Relaxed structures: P63/mmc Nb2AlC(0001) on Pm-3m KZnF3(110)

11 cells of Nb2AlC(0001) on 4 of KZnF3(110), with [5-4-10] along [001]; the film is strained by +3.7% and −2.8% in the plane and −0.2% along its normal. The learned potential PET-MAD placed the film on the substrate, for up to three pairs of terminations. DFT then relaxed up to 6 Å on each side of the interface, with the rest of the substrate held and the rest of the film rigid, and the same atoms of each slab alone.

The interface (22 Al, 22 C, 84 F, 28 K, 44 Nb and 28 Zn atoms), relaxed in r2SCAN+rVV10:
228
Lattice="8.0688 0 0 0 11.411 0 0 0 46.08" pbc="T T F"
F 2.018 4.292 6.675
F 6.052 4.292 6.675
F 2.018 9.997 6.675
F 6.052 9.997 6.675
F 4.032 2.564 7.833
F 8.066 2.564 7.833
K -0.001 5.515 7.752
K 4.034 5.515 7.752
F 4.032 8.27 7.833
F 8.066 8.27 7.833
K -0.001 11.221 7.752
K 4.034 11.221 7.752
Zn 2.015 2.871 7.892
Zn 6.049 2.871 7.892
Zn 2.015 8.576 7.892
Zn 6.049 8.576 7.892
F 2.017 1.279 9.086
F 6.052 1.279 9.086
F 2.017 6.984 9.086
F 6.052 6.984 9.086
F 2.014 4.135 9.434
F 6.048 4.135 9.434
F 2.014 9.84 9.434
F 6.048 9.84 9.434
F 0 0.022 10.681
F 4.035 0.022 10.681
K 0 2.811 10.707
K 4.034 2.811 10.707
F 0 5.727 10.681
Zn 2.017 5.703 10.677
F 4.035 5.727 10.681
Zn 6.051 5.703 10.677
K 0 8.517 10.707
K 4.034 8.517 10.707
Zn 2.017 11.408 10.677
Zn 6.051 11.408 10.677
F 2.017 1.426 12.112
F 6.052 1.426 12.112
F 2.017 4.279 12.112
F 6.052 4.279 12.112
F 2.017 7.132 12.112
F 6.052 7.132 12.112
F 2.017 9.985 12.112
F 6.052 9.985 12.112
K 0 0 13.538
K 4.034 0 13.538
F 0 2.853 13.538
Zn 2.017 2.853 13.538
F 4.034 2.853 13.538
Zn 6.052 2.853 13.538
K 0 5.706 13.538
K 4.034 5.706 13.538
F 0 8.558 13.538
Zn 2.017 8.558 13.538
F 4.034 8.558 13.538
Zn 6.052 8.558 13.538
F 2.017 1.426 14.965
F 6.052 1.426 14.965
F 2.017 4.279 14.965
F 6.052 4.279 14.965
F 2.017 7.132 14.965
F 6.052 7.132 14.965
F 2.017 9.985 14.965
F 6.052 9.985 14.965
F 0 0 16.391
Zn 2.017 0 16.391
F 4.034 0 16.391
Zn 6.052 0 16.391
K 0 2.853 16.391
K 4.034 2.853 16.391
F 0 5.706 16.391
Zn 2.017 5.706 16.391
F 4.034 5.706 16.391
Zn 6.052 5.706 16.391
K 0 8.558 16.391
K 4.034 8.558 16.391
F 2.017 1.426 17.818
F 6.052 1.426 17.818
F 2.017 4.279 17.818
F 6.052 4.279 17.818
F 2.017 7.132 17.818
F 6.052 7.132 17.818
F 2.017 9.985 17.818
F 6.052 9.985 17.818
K 0 0 19.244
K 4.034 0 19.244
F 0 2.853 19.244
Zn 2.017 2.853 19.244
F 4.034 2.853 19.244
Zn 6.052 2.853 19.244
K 0 5.706 19.244
K 4.034 5.706 19.244
F 0 8.558 19.244
Zn 2.017 8.558 19.244
F 4.034 8.558 19.244
Zn 6.052 8.558 19.244
F 2.017 1.426 20.67
F 6.052 1.426 20.67
F 2.017 4.279 20.67
F 6.052 4.279 20.67
F 2.017 7.132 20.67
F 6.052 7.132 20.67
F 2.017 9.985 20.67
F 6.052 9.985 20.67
K 0.052 2.848 21.911
F 7.993 0.057 22.014
F 8.05 5.701 21.996
F 4.067 5.828 22.015
F 4.07 11.352 21.998
Zn 2.013 0.003 22.082
Zn 2.03 5.703 22.091
Zn 6.059 5.709 22.085
K 0.022 8.556 22.144
K 3.991 8.582 22.107
Zn 6.025 11.407 22.136
K 3.958 2.786 22.156
F 1.967 9.918 23.325
F 5.938 4.206 23.527
F 2.131 4.317 23.468
F 2.121 1.305 23.583
F 5.758 1.329 23.718
F 1.872 7.039 23.696
F 6.204 7.117 23.712
F 6.097 9.886 23.7
F 7.958 2.668 24.347
K 0.018 5.447 24.526
K 4.138 5.643 24.537
K 0.12 11.231 24.513
K 3.875 11.07 24.597
F 3.929 8.371 24.782
Zn 6.135 2.791 25.21
Zn 5.883 8.479 25.349
Zn 2.214 7.636 25.61
F 0.712 9 25.7
Zn 1.098 2.689 25.794
F 6.253 5.542 26.297
F 3.302 4.392 26.529
F 6.789 0.257 26.59
F 3.878 1.326 26.603
F 1.798 11.02 26.572
Nb 7.028 6.954 27.839
Nb 1.134 8.966 27.844
Nb 5.653 1.879 27.864
Nb 2.63 2.812 27.924
Nb 4.917 4.929 27.949
Nb 1.96 5.964 27.886
Nb 4.133 7.986 27.895
Nb 6.3 9.972 27.941
Nb 0.464 0.766 27.994
Nb 7.795 3.825 27.954
Nb 3.418 11.071 28.02
C 5.157 0.038 29.099
C 4.42 3.18 29.097
C 1.44 4.197 29.11
C 6.63 5.223 29.124
C 3.669 6.241 29.114
C 0.71 7.279 29.073
C 5.862 8.271 29.132
C 2.894 9.327 29.081
C 8.06 10.38 29.084
C 2.201 1.077 29.154
C 7.336 2.131 29.166
Nb 0.281 5.572 30.343
Nb 7.61 8.652 30.335
Nb 1.711 10.734 30.345
Nb 6.842 0.353 30.355
Nb 3.94 1.407 30.351
Nb 0.984 2.45 30.365
Nb 6.122 3.484 30.371
Nb 3.199 4.495 30.356
Nb 5.383 6.591 30.36
Nb 2.462 7.63 30.362
Nb 4.659 9.681 30.361
Al 0.55 0.698 32.599
Al 5.684 1.735 32.599
Al 2.75 2.773 32.599
Al 7.885 3.81 32.599
Al 4.951 4.847 32.599
Al 2.017 5.885 32.599
Al 7.152 6.922 32.599
Al 4.217 7.959 32.599
Al 1.283 8.997 32.599
Al 6.418 10.034 32.599
Al 3.484 11.072 32.599
Nb 6.889 0.36 34.826
Nb 3.955 1.398 34.826
Nb 1.021 2.435 34.826
Nb 6.156 3.472 34.826
Nb 3.222 4.51 34.826
Nb 0.288 5.547 34.826
Nb 5.422 6.584 34.826
Nb 2.488 7.622 34.826
Nb 7.623 8.659 34.826
Nb 4.689 9.697 34.826
Nb 1.755 10.734 34.826
C 5.163 0.015 36.073
C 2.229 1.052 36.073
C 7.364 2.09 36.073
C 4.43 3.127 36.073
C 1.496 4.164 36.073
C 6.63 5.202 36.073
C 3.696 6.239 36.073
C 0.762 7.276 36.073
C 5.897 8.314 36.073
C 2.963 9.351 36.073
C 0.029 10.388 36.073
Nb 0.507 0.707 37.304
Nb 5.642 1.744 37.304
Nb 2.708 2.782 37.304
Nb 7.842 3.819 37.304
Nb 4.908 4.856 37.304
Nb 1.974 5.894 37.304
Nb 7.109 6.931 37.304
Nb 4.175 7.968 37.304
Nb 1.24 9.006 37.304
Nb 6.375 10.043 37.304
Nb 3.441 11.081 37.304
Al 6.849 0.376 39.515
Al 3.914 1.413 39.515
Al 0.98 2.451 39.515
Al 6.115 3.488 39.515
Al 3.181 4.526 39.515
Al 0.247 5.563 39.515
Al 5.382 6.6 39.515
Al 2.447 7.638 39.515
Al 7.582 8.675 39.515
Al 4.648 9.712 39.515
Al 1.714 10.75 39.515

The strained slab of P63/mmc Nb2AlC(0001) alone (22 Al, 22 C and 44 Nb atoms), relaxed in r2SCAN+rVV10:
88
Lattice="8.0688 0 0 0 11.411 0 0 0 25.6" pbc="T T F"
Nb 0.435 0.727 6.995
Nb 5.57 1.765 6.995
Nb 2.636 2.802 6.995
Nb 7.771 3.839 6.995
Nb 4.836 4.877 6.995
Nb 1.902 5.914 6.995
Nb 7.037 6.951 6.995
Nb 4.103 7.989 6.995
Nb 1.169 9.026 6.995
Nb 6.303 10.063 6.995
Nb 3.369 11.101 6.995
C 5.085 0.026 8.168
C 2.151 1.064 8.168
C 7.286 2.101 8.168
C 4.352 3.139 8.168
C 1.418 4.176 8.168
C 6.552 5.213 8.168
C 3.618 6.251 8.168
C 0.684 7.288 8.168
C 5.819 8.325 8.168
C 2.885 9.363 8.168
C 8.019 10.4 8.168
Nb 6.8 0.362 9.425
Nb 3.866 1.399 9.425
Nb 0.931 2.437 9.425
Nb 6.066 3.474 9.425
Nb 3.132 4.511 9.425
Nb 0.198 5.549 9.425
Nb 5.333 6.586 9.425
Nb 2.398 7.623 9.425
Nb 7.533 8.661 9.425
Nb 4.599 9.698 9.425
Nb 1.665 10.736 9.425
Al 0.496 0.702 11.664
Al 5.631 1.739 11.664
Al 2.697 2.777 11.664
Al 7.832 3.814 11.664
Al 4.897 4.851 11.664
Al 1.963 5.889 11.664
Al 7.098 6.926 11.664
Al 4.164 7.963 11.664
Al 1.23 9.001 11.664
Al 6.364 10.038 11.664
Al 3.43 11.076 11.664
Nb 6.836 0.364 13.892
Nb 3.902 1.402 13.892
Nb 0.968 2.439 13.892
Nb 6.103 3.476 13.892
Nb 3.168 4.514 13.892
Nb 0.234 5.551 13.892
Nb 5.369 6.589 13.892
Nb 2.435 7.626 13.892
Nb 7.57 8.663 13.892
Nb 4.635 9.701 13.892
Nb 1.701 10.738 13.892
C 5.11 0.019 15.138
C 2.176 1.056 15.138
C 7.311 2.094 15.138
C 4.376 3.131 15.138
C 1.442 4.168 15.138
C 6.577 5.206 15.138
C 3.643 6.243 15.138
C 0.709 7.28 15.138
C 5.843 8.318 15.138
C 2.909 9.355 15.138
C 8.044 10.393 15.138
Nb 0.454 0.711 16.369
Nb 5.588 1.748 16.369
Nb 2.654 2.786 16.369
Nb 7.789 3.823 16.369
Nb 4.855 4.86 16.369
Nb 1.921 5.898 16.369
Nb 7.055 6.935 16.369
Nb 4.121 7.973 16.369
Nb 1.187 9.01 16.369
Nb 6.322 10.047 16.369
Nb 3.388 11.085 16.369
Al 6.795 0.38 18.58
Al 3.861 1.418 18.58
Al 0.927 2.455 18.58
Al 6.062 3.492 18.58
Al 3.128 4.53 18.58
Al 0.194 5.567 18.58
Al 5.328 6.604 18.58
Al 2.394 7.642 18.58
Al 7.529 8.679 18.58
Al 4.595 9.717 18.58
Al 1.661 10.754 18.58

The interface (22 Al, 22 C, 84 F, 28 K, 44 Nb and 28 Zn atoms), relaxed in r2SCAN+rVV10:
228
Lattice="8.0688 0 0 0 11.411 0 0 0 46.08" pbc="T T F"
F 2.018 4.292 6.726
F 6.052 4.292 6.726
F 2.018 9.997 6.726
F 6.052 9.997 6.726
K -0.001 5.515 7.802
K 4.034 5.515 7.802
K -0.001 11.221 7.802
K 4.034 11.221 7.802
F 4.032 2.564 7.884
F 8.066 2.564 7.884
Zn 2.015 2.871 7.942
Zn 6.049 2.871 7.942
F 4.032 8.27 7.884
F 8.066 8.27 7.884
Zn 2.015 8.576 7.942
Zn 6.049 8.576 7.942
F 2.017 1.279 9.136
F 6.052 1.279 9.136
F 2.017 6.984 9.136
F 6.052 6.984 9.136
F 2.014 4.135 9.485
F 6.048 4.135 9.485
F 2.014 9.84 9.485
F 6.048 9.84 9.485
F 0 0.022 10.732
F 4.035 0.022 10.732
F 0 5.727 10.732
Zn 2.017 5.703 10.727
F 4.035 5.727 10.732
Zn 6.051 5.703 10.727
Zn 2.017 11.408 10.727
Zn 6.051 11.408 10.727
K 0 2.811 10.758
K 4.034 2.811 10.758
K 0 8.517 10.758
K 4.034 8.517 10.758
F 2.017 1.426 12.163
F 6.052 1.426 12.163
F 2.017 4.279 12.163
F 6.052 4.279 12.163
F 2.017 7.132 12.163
F 6.052 7.132 12.163
F 2.017 9.985 12.163
F 6.052 9.985 12.163
K 0 0 13.589
K 4.034 0 13.589
F 0 2.853 13.589
Zn 2.017 2.853 13.589
F 4.034 2.853 13.589
Zn 6.052 2.853 13.589
K 0 5.706 13.589
K 4.034 5.706 13.589
F 0 8.558 13.589
Zn 2.017 8.558 13.589
F 4.034 8.558 13.589
Zn 6.052 8.558 13.589
F 2.017 1.426 15.015
F 6.052 1.426 15.015
F 2.017 4.279 15.015
F 6.052 4.279 15.015
F 2.017 7.132 15.015
F 6.052 7.132 15.015
F 2.017 9.985 15.015
F 6.052 9.985 15.015
F 0 0 16.442
Zn 2.017 0 16.442
F 4.034 0 16.442
Zn 6.052 0 16.442
K 0 2.853 16.442
K 4.034 2.853 16.442
F 0 5.706 16.442
Zn 2.017 5.706 16.442
F 4.034 5.706 16.442
Zn 6.052 5.706 16.442
K 0 8.558 16.442
K 4.034 8.558 16.442
F 2.017 1.426 17.868
F 6.052 1.426 17.868
F 2.017 4.279 17.868
F 6.052 4.279 17.868
F 2.017 7.132 17.868
F 6.052 7.132 17.868
F 2.017 9.985 17.868
F 6.052 9.985 17.868
K 0 0 19.295
K 4.034 0 19.295
F 0 2.853 19.295
Zn 2.017 2.853 19.295
F 4.034 2.853 19.295
Zn 6.052 2.853 19.295
K 0 5.706 19.295
K 4.034 5.706 19.295
F 0 8.558 19.295
Zn 2.017 8.558 19.295
F 4.034 8.558 19.295
Zn 6.052 8.558 19.295
F 2.017 1.426 20.721
F 6.052 1.426 20.721
F 2.017 4.279 20.721
F 6.052 4.279 20.721
F 2.017 7.132 20.721
F 6.052 7.132 20.721
F 2.017 9.985 20.721
F 6.052 9.985 20.721
F 0.007 5.629 22.017
K 4.002 8.567 21.973
F 0.03 0 22.069
Zn 6.08 0.013 22.135
K 8.05 2.831 22.124
Zn 6.034 5.704 22.12
F 3.995 5.816 22.135
K 0.09 8.559 22.074
F 4.041 11.338 22.085
K 4.041 2.853 22.211
Zn 1.991 5.697 22.185
Zn 2.026 11.396 22.172
F 5.889 4.345 23.539
F 6.391 7.202 23.491
F 6.037 1.336 23.62
F 2.03 1.399 23.62
F 2.021 4.247 23.647
F 6.286 9.972 23.587
F 1.817 7.103 23.695
F 1.967 9.901 23.655
F 4.165 8.318 24.441
K 4.056 0.078 24.65
K 7.874 5.44 24.607
K 0.055 0.051 24.737
F 7.957 2.79 24.698
K 3.949 5.615 24.769
F 4.072 2.768 24.883
Zn 6.033 8.537 24.906
Zn 1.96 2.826 25.245
Zn 2.343 8.444 25.267
Zn 6.051 2.764 25.451
F 7.757 8.928 26.065
F 5.971 6.907 26.162
F 5.307 9.958 26.25
F 2.15 11.134 26.212
F 1.36 5.845 26.349
Al 1.601 2.753 27.788
Al 6.485 3.789 27.811
Al 2.731 8.146 27.786
Al 7.146 0.895 27.9
Al 5.823 6.786 27.92
Al 7.994 8.954 27.861
Al 2.168 11.115 27.929
Al 4.48 1.756 27.956
Al 3.703 4.687 28.028
Al 0.878 5.807 27.992
Al 5.122 9.982 27.989
Nb 4.054 6.561 30.032
Nb 1.146 7.599 30.045
Nb 6.282 8.617 30.034
Nb 3.345 9.68 30.048
Nb 0.399 10.722 30.01
Nb 5.558 0.333 30.115
Nb 2.635 1.375 30.073
Nb 7.764 2.426 30.065
Nb 4.845 3.425 30.139
Nb 1.902 4.45 30.101
Nb 7.019 5.494 30.052
C 0.889 1.026 31.299
C 0.158 4.148 31.332
C 5.287 5.197 31.318
C 2.351 6.22 31.309
C 7.484 7.249 31.287
C 4.548 8.294 31.287
C 1.61 9.339 31.285
C 6.765 10.355 31.304
C 3.816 11.403 31.324
C 6.052 2.057 31.351
C 3.105 3.095 31.355
Nb 5.76 6.923 32.541
Nb 2.825 7.958 32.541
Nb 7.962 8.993 32.537
Nb 2.086 11.062 32.548
Nb 7.245 0.684 32.563
Nb 4.302 1.722 32.579
Nb 1.364 2.761 32.566
Nb 6.508 3.808 32.572
Nb 3.567 4.856 32.569
Nb 0.625 5.889 32.552
Nb 5.028 10.021 32.554
Al 5.473 0.355 34.785
Al 2.539 1.392 34.785
Al 7.673 2.429 34.785
Al 4.739 3.467 34.785
Al 1.805 4.504 34.785
Al 6.94 5.541 34.785
Al 4.006 6.579 34.785
Al 1.072 7.616 34.785
Al 6.207 8.654 34.785
Al 3.272 9.691 34.785
Al 0.338 10.728 34.785
Nb 7.207 0.693 37.019
Nb 4.273 1.73 37.019
Nb 1.339 2.768 37.019
Nb 6.473 3.805 37.019
Nb 3.539 4.842 37.019
Nb 0.605 5.88 37.019
Nb 5.74 6.917 37.019
Nb 2.806 7.954 37.019
Nb 7.941 8.992 37.019
Nb 5.006 10.029 37.019
Nb 2.072 11.066 37.019
C 0.866 1.033 38.263
C 6.001 2.07 38.263
C 3.067 3.107 38.263
C 0.133 4.145 38.263
C 5.267 5.182 38.263
C 2.333 6.22 38.263
C 7.468 7.257 38.263
C 4.534 8.294 38.263
C 1.6 9.332 38.263
C 6.734 10.369 38.263
C 3.8 11.406 38.263
Nb 5.527 0.337 39.429
Nb 2.593 1.374 39.429
Nb 7.728 2.412 39.429
Nb 4.793 3.449 39.429
Nb 1.859 4.487 39.429
Nb 6.994 5.524 39.429
Nb 4.06 6.561 39.429
Nb 1.126 7.599 39.429
Nb 6.26 8.636 39.429
Nb 3.326 9.673 39.429
Nb 0.392 10.711 39.429

The strained slab of P63/mmc Nb2AlC(0001) alone (22 Al, 22 C and 44 Nb atoms), relaxed in r2SCAN+rVV10:
88
Lattice="8.0688 0 0 0 11.411 0 0 0 25.6" pbc="T T F"
Al 7.34 0.638 7.009
Al 4.406 1.676 7.008
Al 1.47 2.713 7.008
Al 6.608 3.749 7.008
Al 3.674 4.785 7.009
Al 0.738 5.824 7.009
Al 5.874 6.862 7.009
Al 2.939 7.899 7.009
Al 0.005 8.936 7.008
Al 5.14 9.974 7.009
Al 2.206 11.011 7.008
Nb 5.604 0.288 9.222
Nb 2.67 1.326 9.222
Nb 7.805 2.363 9.223
Nb 4.871 3.401 9.223
Nb 1.937 4.438 9.223
Nb 7.071 5.475 9.223
Nb 4.137 6.513 9.222
Nb 1.203 7.55 9.223
Nb 6.338 8.587 9.223
Nb 3.404 9.625 9.223
Nb 0.47 10.662 9.222
C 0.931 0.993 10.467
C 6.065 2.03 10.467
C 3.131 3.068 10.467
C 0.197 4.105 10.467
C 5.332 5.142 10.467
C 2.398 6.18 10.467
C 7.532 7.217 10.467
C 4.598 8.255 10.467
C 1.664 9.292 10.467
C 6.799 10.329 10.467
C 3.865 11.367 10.467
Nb 7.268 0.659 11.713
Nb 4.334 1.696 11.713
Nb 1.4 2.733 11.713
Nb 6.535 3.771 11.713
Nb 3.601 4.808 11.713
Nb 0.666 5.846 11.713
Nb 5.801 6.883 11.713
Nb 2.867 7.92 11.713
Nb 8.002 8.958 11.713
Nb 5.068 9.995 11.713
Nb 2.134 11.032 11.713
Al 5.526 0.314 13.937
Al 2.592 1.351 13.937
Al 7.727 2.389 13.937
Al 4.793 3.426 13.937
Al 1.859 4.463 13.937
Al 6.993 5.501 13.937
Al 4.059 6.538 13.937
Al 1.125 7.576 13.937
Al 6.26 8.613 13.937
Al 3.326 9.65 13.937
Al 0.392 10.688 13.937
Nb 7.261 0.652 16.171
Nb 4.326 1.69 16.171
Nb 1.392 2.727 16.171
Nb 6.527 3.764 16.171
Nb 3.593 4.802 16.171
Nb 0.659 5.839 16.171
Nb 5.793 6.877 16.171
Nb 2.859 7.914 16.171
Nb 7.994 8.951 16.171
Nb 5.06 9.989 16.171
Nb 2.126 11.026 16.171
C 0.92 0.992 17.415
C 6.054 2.029 17.415
C 3.12 3.067 17.415
C 0.186 4.104 17.415
C 5.321 5.141 17.415
C 2.387 6.179 17.415
C 7.521 7.216 17.415
C 4.587 8.254 17.415
C 1.653 9.291 17.415
C 6.788 10.328 17.415
C 3.854 11.366 17.415
Nb 5.58 0.296 18.582
Nb 2.646 1.334 18.582
Nb 7.781 2.371 18.582
Nb 4.847 3.409 18.582
Nb 1.913 4.446 18.582
Nb 7.047 5.483 18.582
Nb 4.113 6.521 18.582
Nb 1.179 7.558 18.582
Nb 6.314 8.595 18.582
Nb 3.38 9.633 18.582
Nb 0.446 10.67 18.582
